Relaxed point defects in Co4Ir3 (Immm)

Each is one defect in a periodic cell, named by the atoms that it adds and removes. Nearby atoms may have rearranged, and its site needn't be the most stable one. Unless it was free, the lattice is the bulk crystal's, which may come from another functional.

Si in place of one Co atom (Co63Ir48Si, net moment 4.5 μB), relaxed in r2SCAN:
112
Lattice="-5.3107 7.2127 0 0 14.4255 0 0 28.851 -18.3159" pbc="T T T"
Ir 0 28.851 -18.277
Ir -2.655 32.457 -18.313
Ir -2.655 39.67 -18.313
Co -1.313 30.636 -16.983
Co -3.998 34.279 -16.983
Co -1.318 34.263 -16.992
Co -3.998 37.849 -16.983
Co -1.318 37.865 -16.992
Co -3.993 41.475 -16.992
Co -1.313 41.491 -16.983
Co -3.993 45.078 -16.992
Ir 0 25.254 -15.664
Ir -2.653 28.851 -15.666
Ir 0 32.448 -15.664
Ir -2.655 32.457 -15.667
Ir -2.657 36.064 -15.666
Ir -2.655 39.67 -15.667
Ir 0 36.064 -15.644
Ir 0 28.851 -15.462
Co -1.39 26.993 -14.404
Co -3.995 30.666 -14.385
Co -1.39 30.709 -14.404
Co -3.92 34.206 -14.404
Co -1.316 34.248 -14.385
Co -3.92 37.922 -14.404
Co -1.316 37.879 -14.385
Co -3.995 41.461 -14.385
Co 0 21.638 -13.085
Co -2.655 25.245 -13.083
Co 0 25.277 -13.089
Co -2.775 28.851 -13.127
Co 0 32.425 -13.089
Co -2.655 32.457 -13.083
Co -2.536 36.064 -13.127
Si 0 28.851 -13.013
Ir -1.323 23.461 -11.822
Ir -3.988 27.028 -11.822
Ir -1.341 27.109 -11.849
Ir -1.341 30.593 -11.849
Ir -3.988 30.674 -11.822
Ir -1.323 34.241 -11.822
Ir -3.97 34.322 -11.849
Ir -3.97 37.806 -11.849
Co 0 18.002 -10.501
Co -2.631 21.638 -10.48
Co 0 21.638 -10.486
Co -2.655 25.245 -10.502
Co 0 25.275 -10.501
Co -2.679 28.851 -10.48
Co -2.655 32.457 -10.502
Co 0 28.851 -10.402
Ir -1.325 19.822 -9.162
Ir -3.981 23.446 -9.161
Ir -1.325 23.454 -9.162
Ir -3.986 27.035 -9.162
Ir -1.329 27.043 -9.161
Ir -3.986 30.667 -9.162
Ir -1.329 30.659 -9.161
Ir -3.981 34.256 -9.161
Co 0 14.425 -7.828
Co -2.655 18.032 -7.831
Co 0 18.027 -7.833
Co -2.648 21.638 -7.836
Co 0 21.638 -7.84
Co -2.655 25.245 -7.831
Co 0 25.25 -7.833
Co -2.663 28.851 -7.836
Ir -1.329 12.625 -6.496
Ir -3.983 16.231 -6.496
Ir -1.329 16.226 -6.496
Ir -3.982 19.838 -6.496
Ir -1.328 19.832 -6.496
Ir -3.982 23.439 -6.496
Ir -1.328 23.444 -6.496
Ir -3.983 27.045 -6.496
Co 0 10.823 -5.228
Co -2.658 14.425 -5.23
Co 0 14.425 -5.209
Co -2.655 18.032 -5.223
Co 0 18.028 -5.228
Co -2.653 21.638 -5.23
Co 0 21.638 -5.228
Co -2.655 25.245 -5.223
Co -1.324 9.017 -3.933
Co -3.987 12.622 -3.933
Co -1.326 12.626 -3.931
Co -3.987 16.229 -3.933
Co -1.326 16.225 -3.931
Co -3.985 19.839 -3.931
Co -1.324 19.834 -3.933
Co -3.985 23.438 -3.931
Ir 0 7.213 -2.66
Ir -2.655 10.819 -2.665
Ir 0 10.823 -2.666
Ir -2.656 14.425 -2.67
Ir -2.655 18.032 -2.665
Ir 0 18.028 -2.666
Ir -2.655 21.638 -2.67
Ir 0 14.425 -2.634
Co -1.329 5.407 -1.326
Co -3.977 9.018 -1.321
Co -1.329 9.018 -1.326
Co -3.982 12.62 -1.326
Co -1.334 12.62 -1.321
Co -3.982 16.231 -1.326
Co -1.334 16.231 -1.321
Co -3.977 19.833 -1.321
Ir 0 3.603 -0.003
Ir -2.656 7.213 -0.004
Ir 0 7.213 -0.001
Ir 0 10.823 -0.003
Ir -2.655 14.425 -0.004

Si in place of one Ir atom (Co64Ir47Si), relaxed in r2SCAN:
112
Lattice="-5.3107 7.2127 0 0 14.4255 0 0 28.851 -18.3159" pbc="T T T"
Co -1.333 30.682 -16.986
Co -3.978 34.233 -16.986
Co -1.334 34.268 -16.992
Co -3.978 37.895 -16.986
Co -1.334 37.86 -16.992
Co -1.333 41.445 -16.986
Co -3.977 41.48 -16.992
Co -3.977 45.073 -16.992
Ir 0 28.851 -15.752
Ir 0 25.249 -15.653
Ir -2.654 28.851 -15.654
Ir -2.655 32.457 -15.656
Ir 0 32.453 -15.653
Ir -2.657 36.064 -15.654
Ir 0 36.064 -15.663
Ir -2.655 39.67 -15.656
Co -1.319 27.052 -14.388
Co -1.319 30.65 -14.388
Co -3.984 30.65 -14.384
Co -3.991 34.265 -14.388
Co -1.327 34.264 -14.384
Co -3.991 37.862 -14.388
Co -1.327 37.863 -14.384
Co -3.984 41.477 -14.384
Co 0 21.638 -13.093
Co -2.655 25.245 -13.097
Co 0 25.251 -13.093
Co -2.671 28.851 -13.094
Co 0 28.851 -13.14
Co -2.655 32.457 -13.097
Co 0 32.451 -13.093
Co -2.64 36.064 -13.094
Ir -1.327 23.444 -11.824
Ir -3.984 27.045 -11.824
Ir -1.328 27.057 -11.827
Ir -1.328 30.645 -11.827
Ir -3.984 30.657 -11.824
Ir -3.982 34.27 -11.827
Ir -1.327 34.258 -11.824
Ir -3.982 37.858 -11.827
Co 0 18.028 -10.486
Co -2.656 21.638 -10.487
Co 0 21.638 -10.482
Co -2.655 25.245 -10.493
Co 0 25.249 -10.486
Co -2.655 28.851 -10.487
Co 0 28.851 -10.48
Co -2.655 32.457 -10.493
Ir -1.328 16.229 -9.158
Ir -3.983 19.834 -9.158
Ir -1.328 19.831 -9.158
Ir -3.983 23.442 -9.158
Ir -1.328 23.445 -9.158
Ir -3.983 27.044 -9.158
Ir -1.328 27.047 -9.158
Ir -3.983 30.658 -9.158
Co 0 14.425 -7.836
Co -2.655 18.032 -7.823
Co 0 18.028 -7.83
Co -2.656 21.638 -7.829
Co 0 21.638 -7.834
Co -2.655 25.245 -7.823
Co 0 25.249 -7.83
Co -2.655 28.851 -7.829
Ir -1.328 12.632 -6.489
Ir -3.984 16.232 -6.492
Ir -1.328 16.219 -6.489
Ir -3.982 19.844 -6.489
Ir -1.327 19.832 -6.492
Ir -3.982 23.432 -6.489
Ir -1.327 23.444 -6.492
Ir -3.984 27.045 -6.492
Co 0 10.825 -5.223
Co -2.671 14.425 -5.222
Co 0 14.425 -5.176
Co -2.655 18.032 -5.219
Co 0 18.026 -5.223
Co -2.64 21.638 -5.222
Co 0 21.638 -5.223
Co -2.655 25.245 -5.219
Co -1.327 9.012 -3.931
Co -3.984 12.626 -3.931
Co -1.319 12.627 -3.928
Co -3.984 16.225 -3.931
Co -1.319 16.224 -3.928
Co -3.991 19.84 -3.928
Co -1.327 19.839 -3.931
Co -3.991 23.437 -3.928
Ir 0 7.213 -2.653
Ir -2.655 10.819 -2.66
Ir 0 10.824 -2.663
Ir -2.654 14.425 -2.662
Ir -2.655 18.032 -2.66
Ir 0 18.027 -2.663
Ir -2.657 21.638 -2.662
Ir 0 14.425 -2.564
Co -1.334 5.417 -1.324
Co -3.978 9.044 -1.33
Co -1.334 9.009 -1.324
Co -3.977 12.629 -1.324
Co -1.333 12.594 -1.33
Co -3.977 16.222 -1.324
Co -1.333 16.257 -1.33
Co -3.978 19.807 -1.33
Si 0 0 0
Ir -2.655 3.606 0
Ir 0 3.615 0
Ir -2.73 7.213 0
Ir 0 7.213 0
Ir -2.655 10.819 0
Ir 0 10.811 0
Ir -2.581 14.425 0
